Relaxed structures from a DFT study of interstitial C at the coincidence interface of NiAl(110) with Ta-terminated WC-type TaN(0001)

They can include metastable forms and reference structures, such as a clean host or a free molecule. Learned potentials proposed many of the starting structures, and made any amorphous part.

A periodic cell (Al78CN60Ni78Ta80), relaxed in r2SCAN with the first 66 atoms held:
297
Lattice="-8.5906 8.0993 0 -5.7271 -12.149 0 -0.0582 0.4346 23.472" pbc="T T T"
Ni -6.718 -8.091 0.208
Ni -8.602 -3.862 0.227
Ni -9.191 -7.837 0.317
Ni -6.102 -4.305 0.259
Ni -3.56 -4.176 0.258
Ni -12.082 -3.805 0.308
Ni -11.728 -0.152 0.332
Ni -0.564 -0.095 0.284
Ni -8.913 0.208 0.302
Ni -9.167 4.173 0.252
Ni -5.968 4.305 0.345
Al -4.942 -9.923 0.364
Al -4.818 -6.424 0.356
Al -10.448 -5.653 0.384
Al -2.179 -2.166 0.442
Al -10.343 -2.115 0.378
Al -7.555 -1.764 0.414
Al -1.997 1.885 0.4
Al -10.459 2.085 0.374
Al -7.443 2.376 0.408
Al -7.668 6.096 0.378
Al -4.993 -2.033 0.492
Ni -3.462 -0.178 0.512
Ni -6.156 0.343 0.475
Al -4.598 2.141 0.517
Al -7.687 -6.005 0.758
N -4.347 -6.405 20.047
N -5.057 -9.253 20.054
N -7.192 -7.238 20.104
N -9.377 -5.212 20.108
N -6.496 -4.389 20.088
N -3.619 -3.574 20.053
N -11.529 -3.186 20.069
N -8.662 -2.391 20.101
N -5.774 -1.571 20.094
N -2.891 -0.736 20.09
N -10.801 -0.348 20.075
N -7.946 0.446 20.101
N -5.075 1.257 20.11
N -2.199 2.089 20.079
N -10.095 2.502 20.054
N -7.24 3.281 20.074
N -4.354 4.089 20.077
N -9.35 5.323 20.077
N -6.504 6.116 20.08
N -8.64 8.171 20.066
Ta -6.258 -10.439 21.516
Ta -8.389 -8.433 21.543
Ta -5.473 -7.631 21.539
Ta -10.57 -6.49 21.504
Ta -4.807 -4.744 21.475
Ta -12.706 -4.4 21.525
Ta -6.971 -2.798 21.55
Ta -4.045 -1.955 21.532
Ta -12.017 -1.556 21.528
Ta -1.183 -1.141 21.531
Ta -9.159 -0.771 21.541
Ta -11.3 1.288 21.519
Ta -8.502 2.066 21.524
Ta -5.632 2.887 21.543
Ta -10.563 4.123 21.522
Ta -7.689 4.861 21.549
Ta -7.681 -5.612 21.599
Ta -9.924 -3.611 21.555
Ta -6.274 0.002 21.598
Ta -3.388 0.92 21.597
Ni -3.383 -6.095 2.344
Ni -11.931 -1.964 2.339
Ni -6.307 -10.103 2.405
Al -4.82 -8.111 2.39
Ni -11.891 -5.934 2.371
Al -13.412 -3.981 2.356
Al -4.811 -4.04 2.414
Al -1.971 -4.034 2.37
Al -10.452 -3.915 2.399
Ni -8.967 -1.92 2.429
Al -1.959 -0.003 2.426
Al -10.435 0.061 2.37
Al -7.605 0.139 2.447
Ni -9.018 2.131 2.369
Al -7.607 4.186 2.371
Al -4.758 4.161 2.445
Ni -9.127 6.117 2.376
Al -7.704 -8.061 2.468
Ni -6.164 -6.062 2.531
Al -7.589 -3.959 2.465
Ni -3.459 -2.001 2.512
Ni -6.227 -1.923 2.542
Al -4.807 0.077 2.514
Ni -3.341 2.063 2.519
Ni -6.152 2.152 2.484
Ni -9.141 -5.979 2.571
Al -4.79 -10.042 4.388
Ni -6.233 -8.016 4.448
Ni -3.363 -3.951 4.424
Ni -11.947 -3.935 4.377
Al -1.923 -1.957 4.448
Al -10.489 -1.941 4.409
Ni -11.913 0.066 4.379
Ni -0.499 0.063 4.415
Al -10.491 2.107 4.381
Ni -9.066 4.141 4.368
Ni -6.197 4.123 4.428
Al -7.634 6.163 4.396
Al -7.657 -10.051 4.475
Ni -9.112 -8.008 4.506
Al -10.548 -5.973 4.51
Al -7.665 -5.997 4.505
Al -4.753 -6.01 4.455
Ni -9.071 -3.974 4.469
Ni -6.221 -4.005 4.49
Al -7.645 -1.949 4.519
Al -4.815 -1.949 4.537
Ni -9.049 0.086 4.452
Ni -6.226 0.092 4.535
Ni -3.37 0.061 4.504
Al -7.636 2.122 4.458
Al -4.786 2.104 4.52
Ni -6.219 -9.993 6.427
Al -4.759 -7.993 6.414
Ni -3.32 -5.945 6.403
Al -13.385 -3.943 6.398
Ni -11.937 -1.925 6.416
Al -10.499 0.095 6.422
Ni -9.072 2.127 6.448
Al -7.604 4.132 6.42
Al -10.482 4.152 6.427
Ni -9.037 6.165 6.437
Al -7.666 -7.989 6.494
Ni -11.968 -5.956 6.502
Ni -6.226 -5.993 6.484
Al -10.529 -3.962 6.466
Al -7.663 -3.96 6.537
Al -4.807 -3.944 6.468
Ni -9.098 -1.945 6.5
Ni -3.334 -1.945 6.508
Al -7.665 0.081 6.538
Al -1.917 0.096 6.453
Ni -6.218 2.079 6.544
Ni -3.356 2.126 6.503
Al -4.809 4.138 6.532
Ni -9.112 -5.982 6.556
Ni -6.245 -1.926 6.571
Al -4.781 0.084 6.553
Al -4.812 -10.009 8.409
Ni -6.178 -7.944 8.447
Al -4.765 -5.946 8.412
Ni -12.043 -3.961 8.426
Ni -3.393 -3.922 8.412
Ni -11.899 0.066 8.408
Ni -0.494 0.143 8.404
Al -10.52 2.113 8.426
Ni -8.966 4.134 8.368
Al -7.632 -9.961 8.5
Al -10.539 -1.993 8.496
Al -4.742 -1.866 8.543
Al -1.84 -1.895 8.477
Ni -9.166 0.053 8.527
Ni -3.254 0.122 8.528
Al -7.69 2.046 8.549
Al -7.655 6.141 8.53
Ni -9.074 -7.974 8.558
Al -10.581 -6.022 8.567
Al -7.64 -5.914 8.559
Ni -9.151 -3.981 8.552
Ni -6.18 -3.887 8.575
Al -7.703 -1.944 8.585
Ni -6.236 0.078 8.612
Al -4.739 2.096 8.573
Ni -6.245 4.06 8.573
Al -10.439 4.184 10.177
Al -4.631 -8.034 10.365
Ni -3.4 -5.692 10.398
Al -13.583 -3.976 10.445
Ni -12.054 -2.12 10.41
Ni -6.2 -9.757 10.469
Al -7.517 -7.72 10.511
Al -10.792 -4.125 10.493
Al -10.581 -0.118 10.539
Al -1.846 0.28 10.538
Ni -5.964 -5.746 10.568
Al -7.709 -4.016 10.568
Al -4.717 -3.553 10.57
Ni -6.387 -1.758 10.648
Al -4.643 -0.078 10.579
Al -7.824 0.221 10.586
Ni -6.025 1.894 10.619
Ni -3.221 2.247 10.649
Al -7.663 3.75 10.584
Al -4.763 4.128 10.576
Ni -9.253 -5.918 10.713
Ni -9.157 -2.095 10.665
Ni -2.881 -1.824 10.716
Ni -9.567 2.049 10.717
Ni -8.938 5.915 10.709
Ni -6.413 5.996 10.698
C -4.52 -6.503 11.637
Ta -6.277 -10.536 12.827
Ta -11.969 -1.544 12.844
Ta -10.543 4.113 12.83
Ta -8.498 -8.47 12.896
Ta -5.632 -7.693 12.911
Ta -10.555 -6.41 12.908
Ta -7.693 -5.67 12.89
Ta -4.853 -4.872 12.946
Ta -12.631 -4.401 12.888
Ta -9.766 -3.576 12.898
Ta -6.976 -2.783 12.902
Ta -4.18 -1.992 12.878
Ta -1.244 -1.179 12.885
Ta -9.116 -0.72 12.905
Ta -6.28 0.063 12.901
Ta -3.426 0.851 12.893
Ta -11.276 1.285 12.882
Ta -8.333 2.093 12.874
Ta -5.564 2.906 12.909
Ta -7.663 4.972 12.952
N -5.07 -9.284 14.341
N -3.64 -3.586 14.338
N -11.477 -3.172 14.339
N -2.934 -0.77 14.333
N -10.784 -0.338 14.345
N -2.219 2.06 14.332
N -10.061 2.482 14.32
N -9.357 5.327 14.339
N -8.637 8.143 14.335
N -7.237 -7.249 14.38
N -4.355 -6.442 14.387
N -9.341 -5.212 14.35
N -6.507 -4.416 14.372
N -8.634 -2.36 14.359
N -5.798 -1.568 14.356
N -7.914 0.466 14.366
N -5.069 1.269 14.357
N -7.207 3.311 14.378
N -4.362 4.115 14.376
N -6.478 6.141 14.374
Ta -10.557 4.105 15.744
Ta -6.259 -10.481 15.753
Ta -8.411 -8.457 15.778
Ta -5.55 -7.652 15.781
Ta -10.551 -6.419 15.788
Ta -7.692 -5.618 15.785
Ta -4.83 -4.807 15.784
Ta -12.698 -4.391 15.767
Ta -9.832 -3.583 15.776
Ta -6.976 -2.782 15.784
Ta -4.115 -1.972 15.768
Ta -11.984 -1.563 15.754
Ta -1.252 -1.159 15.763
Ta -9.12 -0.748 15.779
Ta -6.26 0.057 15.784
Ta -3.399 0.859 15.774
Ta -11.268 1.272 15.767
Ta -8.407 2.086 15.772
Ta -5.545 2.892 15.788
Ta -7.692 4.92 15.788
N -5.065 -9.264 17.205
N -7.218 -7.236 17.227
N -4.35 -6.427 17.21
N -9.357 -5.209 17.227
N -6.506 -4.403 17.227
N -3.63 -3.583 17.205
N -11.506 -3.182 17.21
N -8.646 -2.375 17.225
N -5.782 -1.564 17.225
N -2.918 -0.752 17.215
N -10.793 -0.351 17.21
N -7.928 0.458 17.224
N -5.065 1.266 17.229
N -2.204 2.075 17.214
N -10.077 2.49 17.202
N -7.215 3.292 17.224
N -4.352 4.098 17.226
N -9.365 5.322 17.207
N -6.497 6.133 17.219
N -8.644 8.156 17.203
Ta -6.259 -10.469 18.644
Ta -4.829 -4.796 18.642
Ta -12.703 -4.399 18.649
Ta -11.988 -1.562 18.646
Ta -11.272 1.276 18.643
Ta -10.554 4.115 18.638
Ta -8.408 -8.45 18.664
Ta -5.544 -7.633 18.652
Ta -10.556 -6.429 18.66
Ta -7.693 -5.615 18.685
Ta -9.842 -3.592 18.666
Ta -6.981 -2.778 18.67
Ta -4.109 -1.958 18.658
Ta -1.246 -1.151 18.653
Ta -9.126 -0.759 18.664
Ta -6.26 0.051 18.68
Ta -3.396 0.867 18.674
Ta -8.413 2.076 18.656
Ta -5.547 2.879 18.67
Ta -7.694 4.915 18.659

A periodic cell (Al78CN60Ni78Ta80), relaxed in r2SCAN with the first 66 atoms held:
297
Lattice="-8.5906 8.0993 0 -5.7271 -12.149 0 -0.0582 0.4346 23.472" pbc="T T T"
Ni -6.718 -8.091 0.208
Ni -8.602 -3.862 0.227
Ni -9.191 -7.837 0.317
Ni -6.102 -4.305 0.259
Ni -3.56 -4.176 0.258
Ni -12.082 -3.805 0.308
Ni -11.728 -0.152 0.332
Ni -0.564 -0.095 0.284
Ni -8.913 0.208 0.302
Ni -9.167 4.173 0.252
Ni -5.968 4.305 0.345
Al -4.942 -9.923 0.364
Al -4.818 -6.424 0.356
Al -10.448 -5.653 0.384
Al -2.179 -2.166 0.442
Al -10.343 -2.115 0.378
Al -7.555 -1.764 0.414
Al -1.997 1.885 0.4
Al -10.459 2.085 0.374
Al -7.443 2.376 0.408
Al -7.668 6.096 0.378
Al -4.993 -2.033 0.492
Ni -3.462 -0.178 0.512
Ni -6.156 0.343 0.475
Al -4.598 2.141 0.517
Al -7.687 -6.005 0.758
N -4.347 -6.405 20.047
N -5.057 -9.253 20.054
N -7.192 -7.238 20.104
N -9.377 -5.212 20.108
N -6.496 -4.389 20.088
N -3.619 -3.574 20.053
N -11.529 -3.186 20.069
N -8.662 -2.391 20.101
N -5.774 -1.571 20.094
N -2.891 -0.736 20.09
N -10.801 -0.348 20.075
N -7.946 0.446 20.101
N -5.075 1.257 20.11
N -2.199 2.089 20.079
N -10.095 2.502 20.054
N -7.24 3.281 20.074
N -4.354 4.089 20.077
N -9.35 5.323 20.077
N -6.504 6.116 20.08
N -8.64 8.171 20.066
Ta -6.258 -10.439 21.516
Ta -8.389 -8.433 21.543
Ta -5.473 -7.631 21.539
Ta -10.57 -6.49 21.504
Ta -4.807 -4.744 21.475
Ta -12.706 -4.4 21.525
Ta -6.971 -2.798 21.55
Ta -4.045 -1.955 21.532
Ta -12.017 -1.556 21.528
Ta -1.183 -1.141 21.531
Ta -9.159 -0.771 21.541
Ta -11.3 1.288 21.519
Ta -8.502 2.066 21.524
Ta -5.632 2.887 21.543
Ta -10.563 4.123 21.522
Ta -7.689 4.861 21.549
Ta -7.681 -5.612 21.599
Ta -9.924 -3.611 21.555
Ta -6.274 0.002 21.598
Ta -3.388 0.92 21.597
Ni -3.388 -6.107 2.342
Ni -11.936 -1.974 2.337
Ni -6.31 -10.117 2.407
Al -4.828 -8.121 2.389
Ni -11.894 -5.944 2.378
Al -4.821 -4.055 2.408
Al -13.415 -3.994 2.358
Al -1.981 -4.042 2.367
Al -10.457 -3.927 2.404
Ni -8.973 -1.931 2.425
Al -10.443 0.049 2.368
Al -1.965 -0.014 2.432
Al -7.615 0.128 2.444
Ni -9.029 2.121 2.367
Al -7.617 4.178 2.373
Ni -9.133 6.111 2.379
Al -7.711 -8.076 2.47
Ni -6.175 -6.078 2.535
Al -7.6 -3.973 2.469
Ni -3.472 -2.013 2.509
Ni -6.237 -1.936 2.538
Al -4.816 0.066 2.516
Ni -3.346 2.044 2.525
Ni -6.163 2.141 2.488
Al -4.767 4.147 2.454
Ni -9.146 -5.996 2.576
Ni -11.955 -3.965 4.387
Ni -3.386 -3.978 4.416
Al -13.383 -1.971 4.387
Al -10.496 -1.972 4.404
Al -1.942 -1.975 4.446
Ni -11.921 0.039 4.376
Ni -0.504 0.04 4.422
Ni -9.072 0.063 4.444
Al -10.516 2.085 4.386
Ni -9.094 4.118 4.358
Ni -6.223 4.1 4.444
Al -7.654 6.138 4.405
Al -7.66 -10.073 4.485
Ni -9.116 -8.033 4.516
Ni -6.232 -8.043 4.45
Al -10.557 -6.006 4.515
Al -7.663 -6.028 4.517
Al -4.765 -6.038 4.46
Ni -9.076 -4.01 4.482
Ni -6.231 -4.024 4.482
Al -7.661 -1.974 4.516
Al -4.833 -1.966 4.534
Ni -3.385 0.044 4.515
Ni -6.25 0.076 4.531
Al -7.669 2.104 4.454
Al -4.802 2.085 4.52
Ni -6.196 -10.04 6.428
Al -4.759 -8.04 6.418
Ni -3.354 -5.984 6.431
Al -13.389 -3.989 6.422
Ni -11.931 -1.988 6.409
Al -10.524 0.054 6.42
Al -10.525 4.123 6.41
Al -7.671 4.102 6.428
Al -7.654 -8.036 6.506
Ni -11.995 -6.013 6.505
Ni -6.218 -6.035 6.517
Al -10.534 -4.023 6.473
Al -7.672 -4.004 6.54
Al -4.835 -3.975 6.457
Ni -9.12 -1.996 6.495
Ni -3.364 -1.947 6.505
Al -7.704 0.044 6.525
Al -1.929 0.08 6.461
Ni -9.119 2.088 6.458
Ni -6.276 2.054 6.517
Ni -3.373 2.1 6.506
Al -4.838 4.099 6.534
Ni -9.083 6.149 6.453
Ni -9.107 -6.039 6.559
Ni -6.268 -1.952 6.57
Al -4.815 0.061 6.551
Ni -3.435 -3.954 8.367
Al -13.322 -1.978 8.423
Ni -11.917 0.042 8.406
Ni -0.518 0.121 8.436
Ni -9.09 4.083 8.386
Al -7.63 -9.994 8.492
Ni -6.123 -8.03 8.469
Al -4.771 -5.984 8.501
Ni -12.01 -4.07 8.456
Al -10.546 -2.051 8.503
Al -1.894 -1.925 8.481
Ni -9.203 0.007 8.511
Ni -3.285 0.105 8.524
Al -7.757 2.017 8.537
Al -10.582 2.069 8.474
Al -4.844 2.069 8.502
Al -7.715 6.088 8.519
Ni -9.086 -8.04 8.555
Al -10.585 -6.101 8.551
Al -7.63 -6 8.565
Ni -9.154 -4.048 8.562
Ni -6.195 -3.944 8.564
Al -7.727 -1.993 8.584
Al -4.773 -1.889 8.561
Ni -6.307 0.036 8.589
Ni -6.348 4.039 8.558
Al -2.019 -3.959 10.195
Al -13.574 -4.078 10.438
Ni -5.973 -9.885 10.454
Al -4.582 -7.987 10.454
Al -7.444 -7.931 10.499
Al -10.718 -4.346 10.538
Ni -11.934 -2.302 10.495
Al -10.6 -0.145 10.541
Al -1.864 0.313 10.53
Ni -3.611 2.143 10.534
Al -4.864 4.169 10.541
Ni -6.069 -5.879 10.595
Al -7.695 -4.028 10.572
Al -4.782 -3.623 10.568
Ni -6.406 -1.771 10.644
Al -4.714 -0.061 10.575
Al -7.864 0.19 10.58
Ni -6.158 1.921 10.564
Al -7.793 3.741 10.573
Ni -8.996 -6.089 10.668
Ni -3.544 -5.782 10.653
Ni -9.191 -2.133 10.673
Ni -2.94 -1.778 10.715
Ni -9.054 5.86 10.68
Ni -6.547 5.956 10.687
Ni -9.65 2.041 10.761
C -7.711 -9.903 11.5
Ta -11.983 -1.503 12.835
Ta -10.536 4.111 12.822
Ta -6.23 -10.509 12.905
Ta -8.453 -8.451 12.932
Ta -5.578 -7.624 12.912
Ta -10.547 -6.4 12.881
Ta -7.667 -5.677 12.886
Ta -4.832 -4.863 12.928
Ta -12.613 -4.391 12.888
Ta -9.772 -3.554 12.899
Ta -6.973 -2.779 12.904
Ta -4.184 -1.982 12.869
Ta -1.224 -1.178 12.886
Ta -9.113 -0.721 12.909
Ta -6.276 0.075 12.895
Ta -3.356 0.873 12.877
Ta -11.236 1.286 12.879
Ta -8.323 2.087 12.876
Ta -5.549 2.898 12.893
Ta -7.656 4.971 12.938
N -9.336 -5.202 14.346
N -3.641 -3.587 14.318
N -11.469 -3.161 14.336
N -2.924 -0.764 14.33
N -10.777 -0.338 14.348
N -5.05 1.276 14.349
N -10.047 2.483 14.317
N -9.348 5.33 14.335
N -5.058 -9.264 14.357
N -7.226 -7.245 14.38
N -4.344 -6.437 14.357
N -6.497 -4.408 14.355
N -8.629 -2.358 14.363
N -5.79 -1.562 14.355
N -7.908 0.467 14.365
N -2.192 2.071 14.363
N -7.194 3.312 14.364
N -4.366 4.12 14.373
N -6.465 6.145 14.361
N -8.626 8.142 14.356
Ta -10.548 4.11 15.739
Ta -6.248 -10.477 15.78
Ta -8.407 -8.448 15.792
Ta -5.54 -7.643 15.776
Ta -10.544 -6.415 15.778
Ta -7.688 -5.612 15.784
Ta -4.823 -4.803 15.771
Ta -12.689 -4.388 15.767
Ta -9.826 -3.58 15.774
Ta -6.968 -2.777 15.782
Ta -4.107 -1.967 15.762
Ta -11.975 -1.559 15.759
Ta -1.244 -1.156 15.763
Ta -9.112 -0.745 15.78
Ta -6.249 0.06 15.78
Ta -3.391 0.863 15.777
Ta -11.26 1.276 15.761
Ta -8.396 2.09 15.77
Ta -5.535 2.894 15.779
Ta -7.683 4.922 15.78
N -5.058 -9.256 17.211
N -7.211 -7.23 17.228
N -4.345 -6.424 17.205
N -9.353 -5.206 17.226
N -6.499 -4.399 17.221
N -3.625 -3.582 17.199
N -11.501 -3.18 17.211
N -8.639 -2.372 17.225
N -5.776 -1.562 17.222
N -2.914 -0.75 17.215
N -10.787 -0.346 17.209
N -7.922 0.461 17.222
N -5.06 1.267 17.227
N -2.201 2.077 17.221
N -10.072 2.493 17.198
N -7.208 3.294 17.22
N -4.349 4.102 17.224
N -9.359 5.323 17.205
N -6.491 6.134 17.216
N -8.637 8.156 17.211
Ta -4.826 -4.795 18.638
Ta -12.7 -4.399 18.65
Ta -11.984 -1.56 18.648
Ta -11.269 1.278 18.642
Ta -10.551 4.116 18.636
Ta -6.256 -10.467 18.65
Ta -8.406 -8.447 18.667
Ta -5.541 -7.629 18.653
Ta -10.554 -6.427 18.658
Ta -7.69 -5.612 18.684
Ta -9.839 -3.591 18.666
Ta -6.977 -2.777 18.669
Ta -4.106 -1.958 18.656
Ta -1.243 -1.151 18.654
Ta -9.123 -0.757 18.664
Ta -6.257 0.052 18.678
Ta -3.394 0.868 18.674
Ta -8.409 2.077 18.654
Ta -5.545 2.881 18.668
Ta -7.692 4.915 18.656

A periodic cell (Al78CN60Ni78Ta80), relaxed in r2SCAN with the first 66 atoms held:
297
Lattice="-8.5906 8.0993 0 -5.7271 -12.149 0 -0.0582 0.4346 23.472" pbc="T T T"
Ni -6.718 -8.091 0.208
Ni -8.602 -3.862 0.227
Ni -9.191 -7.837 0.317
Ni -6.102 -4.305 0.259
Ni -3.56 -4.176 0.258
Ni -12.082 -3.805 0.308
Ni -11.728 -0.152 0.332
Ni -0.564 -0.095 0.284
Ni -8.913 0.208 0.302
Ni -9.167 4.173 0.252
Ni -5.968 4.305 0.345
Al -4.942 -9.923 0.364
Al -4.818 -6.424 0.356
Al -10.448 -5.653 0.384
Al -2.179 -2.166 0.442
Al -10.343 -2.115 0.378
Al -7.555 -1.764 0.414
Al -1.997 1.885 0.4
Al -10.459 2.085 0.374
Al -7.443 2.376 0.408
Al -7.668 6.096 0.378
Al -4.993 -2.033 0.492
Ni -3.462 -0.178 0.512
Ni -6.156 0.343 0.475
Al -4.598 2.141 0.517
Al -7.687 -6.005 0.758
N -4.347 -6.405 20.047
N -5.057 -9.253 20.054
N -7.192 -7.238 20.104
N -9.377 -5.212 20.108
N -6.496 -4.389 20.088
N -3.619 -3.574 20.053
N -11.529 -3.186 20.069
N -8.662 -2.391 20.101
N -5.774 -1.571 20.094
N -2.891 -0.736 20.09
N -10.801 -0.348 20.075
N -7.946 0.446 20.101
N -5.075 1.257 20.11
N -2.199 2.089 20.079
N -10.095 2.502 20.054
N -7.24 3.281 20.074
N -4.354 4.089 20.077
N -9.35 5.323 20.077
N -6.504 6.116 20.08
N -8.64 8.171 20.066
Ta -6.258 -10.439 21.516
Ta -8.389 -8.433 21.543
Ta -5.473 -7.631 21.539
Ta -10.57 -6.49 21.504
Ta -4.807 -4.744 21.475
Ta -12.706 -4.4 21.525
Ta -6.971 -2.798 21.55
Ta -4.045 -1.955 21.532
Ta -12.017 -1.556 21.528
Ta -1.183 -1.141 21.531
Ta -9.159 -0.771 21.541
Ta -11.3 1.288 21.519
Ta -8.502 2.066 21.524
Ta -5.632 2.887 21.543
Ta -10.563 4.123 21.522
Ta -7.689 4.861 21.549
Ta -7.681 -5.612 21.599
Ta -9.924 -3.611 21.555
Ta -6.274 0.002 21.598
Ta -3.388 0.92 21.597
Ni -3.393 -6.094 2.347
Ni -11.941 -1.963 2.334
Ni -6.32 -10.104 2.396
Al -4.835 -8.109 2.384
Ni -11.907 -5.932 2.374
Al -13.425 -3.983 2.353
Al -4.827 -4.046 2.414
Al -1.986 -4.035 2.372
Al -10.469 -3.917 2.401
Ni -8.982 -1.923 2.427
Al -1.973 -0.006 2.424
Al -10.448 0.063 2.371
Al -7.624 0.134 2.447
Ni -9.033 2.13 2.373
Al -7.626 4.186 2.371
Al -4.782 4.158 2.445
Ni -9.139 6.119 2.378
Al -7.728 -8.066 2.459
Ni -6.184 -6.068 2.54
Al -7.611 -3.965 2.472
Ni -3.476 -2.003 2.511
Ni -6.248 -1.935 2.54
Al -4.829 0.069 2.512
Ni -6.176 2.147 2.483
Ni -3.363 2.051 2.514
Ni -9.162 -5.983 2.57
Al -4.812 -10.043 4.372
Ni -6.259 -8.019 4.431
Ni -3.388 -3.955 4.428
Ni -11.972 -3.937 4.379
Al -1.944 -1.96 4.447
Al -10.512 -1.942 4.405
Ni -11.935 0.065 4.372
Ni -0.522 0.065 4.407
Al -10.523 2.106 4.398
Ni -9.092 4.136 4.367
Ni -6.237 4.116 4.433
Al -7.663 6.161 4.404
Al -7.693 -10.053 4.452
Ni -9.152 -8.009 4.495
Al -10.583 -5.977 4.513
Al -7.695 -5.999 4.508
Al -4.775 -6.01 4.461
Ni -9.105 -3.98 4.482
Ni -6.25 -4.01 4.495
Al -7.679 -1.953 4.522
Al -4.846 -1.953 4.532
Ni -9.08 0.085 4.458
Ni -6.266 0.086 4.534
Ni -3.401 0.054 4.499
Al -7.672 2.119 4.466
Al -4.826 2.099 4.506
Ni -6.261 -9.985 6.369
Al -4.802 -7.983 6.4
Ni -3.371 -5.95 6.447
Al -13.423 -3.942 6.399
Ni -11.973 -1.928 6.388
Al -10.54 0.095 6.431
Al -1.95 0.098 6.441
Al -10.517 4.148 6.427
Al -7.658 4.131 6.442
Al -7.718 -7.981 6.464
Ni -12.014 -5.957 6.514
Ni -6.263 -5.978 6.496
Al -10.58 -3.96 6.482
Al -7.706 -3.953 6.54
Al -4.849 -3.938 6.464
Ni -9.149 -1.949 6.511
Ni -3.365 -1.935 6.488
Al -7.708 0.08 6.545
Al -4.824 0.08 6.543
Ni -9.114 2.124 6.471
Ni -6.257 2.082 6.539
Ni -3.412 2.122 6.467
Al -4.857 4.144 6.53
Ni -9.078 6.173 6.457
Ni -9.159 -5.973 6.559
Ni -6.284 -1.921 6.571
Al -4.877 -9.983 8.339
Al -7.718 -9.964 8.412
Ni -6.265 -7.918 8.405
Ni -3.434 -3.914 8.378
Ni -11.967 0.089 8.397
Ni -0.544 0.163 8.405
Ni -9.054 4.098 8.409
Ni -9.121 -7.953 8.539
Al -4.816 -5.898 8.471
Ni -12.117 -3.949 8.465
Al -10.617 -1.979 8.512
Al -1.883 -1.905 8.485
Ni -9.216 0.048 8.548
Ni -3.307 0.107 8.505
Al -7.727 2.041 8.543
Al -10.589 2.095 8.476
Al -7.711 6.117 8.534
Al -10.632 -6 8.579
Al -7.692 -5.891 8.562
Ni -9.202 -3.957 8.56
Ni -6.23 -3.874 8.574
Al -7.745 -1.93 8.586
Al -4.778 -1.872 8.551
Ni -6.265 0.082 8.606
Al -4.781 2.102 8.559
Ni -6.292 4.062 8.586
Al -2.003 -3.975 10.197
Ni -6.339 -9.857 10.302
Al -4.762 -7.841 10.285
Ni -12.248 -2.101 10.376
Al -7.578 -7.704 10.502
Al -13.661 -4.101 10.466
Al -10.858 -4.067 10.526
Al -10.673 -0.094 10.548
Al -1.907 0.271 10.53
Ni -6.045 -5.767 10.609
Al -7.752 -3.987 10.572
Al -4.779 -3.602 10.566
Ni -9.196 -2.054 10.648
Ni -6.418 -1.749 10.648
Al -4.669 -0.073 10.571
Al -7.85 0.246 10.585
Ni -6.034 1.906 10.618
Ni -3.253 2.26 10.623
Al -7.716 3.721 10.595
Al -4.788 4.146 10.574
Ni -9.283 -5.873 10.698
Ni -3.519 -5.824 10.658
Ni -2.925 -1.836 10.712
Ni -9.01 5.809 10.697
Ni -6.454 5.993 10.701
Ni -9.623 2.052 10.758
C -4.978 -9.315 11.582
Ta -6.213 -10.507 12.844
Ta -10.518 4.111 12.827
Ta -8.484 -8.477 12.907
Ta -5.54 -7.656 12.88
Ta -10.535 -6.415 12.907
Ta -7.66 -5.688 12.869
Ta -4.805 -4.876 12.919
Ta -12.605 -4.398 12.912
Ta -9.737 -3.593 12.9
Ta -6.948 -2.798 12.904
Ta -4.172 -1.993 12.873
Ta -11.924 -1.543 12.904
Ta -1.217 -1.181 12.87
Ta -9.089 -0.733 12.901
Ta -6.27 0.058 12.9
Ta -3.415 0.854 12.879
Ta -11.194 1.293 12.913
Ta -8.306 2.086 12.89
Ta -5.547 2.902 12.909
Ta -7.647 4.97 12.949
N -5.032 -9.279 14.349
N -6.48 -4.425 14.347
N -3.628 -3.593 14.32
N -2.915 -0.771 14.322
N -2.195 2.064 14.336
N -10.026 2.484 14.333
N -9.338 5.331 14.338
N -8.614 8.146 14.345
N -7.204 -7.258 14.357
N -4.323 -6.447 14.363
N -9.32 -5.221 14.355
N -11.452 -3.179 14.363
N -8.61 -2.367 14.362
N -5.781 -1.574 14.358
N -10.753 -0.34 14.374
N -7.895 0.46 14.373
N -5.054 1.266 14.355
N -7.187 3.312 14.381
N -4.343 4.112 14.375
N -6.461 6.14 14.375
Ta -10.539 4.108 15.744
Ta -6.244 -10.481 15.762
Ta -8.389 -8.459 15.774
Ta -5.528 -7.649 15.771
Ta -10.533 -6.422 15.788
Ta -7.673 -5.624 15.776
Ta -4.812 -4.812 15.769
Ta -12.683 -4.392 15.774
Ta -9.814 -3.589 15.78
Ta -6.958 -2.787 15.781
Ta -4.099 -1.973 15.762
Ta -11.961 -1.566 15.78
Ta -1.237 -1.157 15.758
Ta -9.1 -0.754 15.784
Ta -6.242 0.053 15.785
Ta -3.381 0.859 15.769
Ta -11.25 1.27 15.772
Ta -8.388 2.085 15.779
Ta -5.528 2.89 15.788
Ta -7.676 4.921 15.788
N -5.055 -9.262 17.209
N -7.204 -7.237 17.222
N -4.339 -6.428 17.207
N -9.343 -5.213 17.226
N -6.492 -4.406 17.22
N -3.619 -3.585 17.2
N -11.492 -3.186 17.221
N -8.631 -2.378 17.227
N -5.77 -1.567 17.223
N -2.907 -0.753 17.212
N -10.776 -0.35 17.22
N -7.915 0.457 17.227
N -5.053 1.264 17.228
N -2.193 2.074 17.214
N -10.065 2.491 17.204
N -7.203 3.291 17.226
N -4.339 4.096 17.225
N -9.354 5.323 17.206
N -6.485 6.131 17.222
N -8.634 8.155 17.207
Ta -6.253 -10.468 18.646
Ta -4.822 -4.797 18.638
Ta -11.266 1.276 18.646
Ta -10.548 4.115 18.638
Ta -8.401 -8.45 18.663
Ta -5.538 -7.632 18.65
Ta -10.549 -6.43 18.66
Ta -7.686 -5.616 18.681
Ta -12.697 -4.401 18.652
Ta -9.834 -3.594 18.668
Ta -6.973 -2.78 18.669
Ta -4.103 -1.959 18.656
Ta -11.981 -1.562 18.652
Ta -1.241 -1.151 18.652
Ta -9.119 -0.76 18.667
Ta -6.253 0.05 18.68
Ta -3.39 0.867 18.672
Ta -8.406 2.075 18.658
Ta -5.541 2.879 18.67
Ta -7.689 4.914 18.659
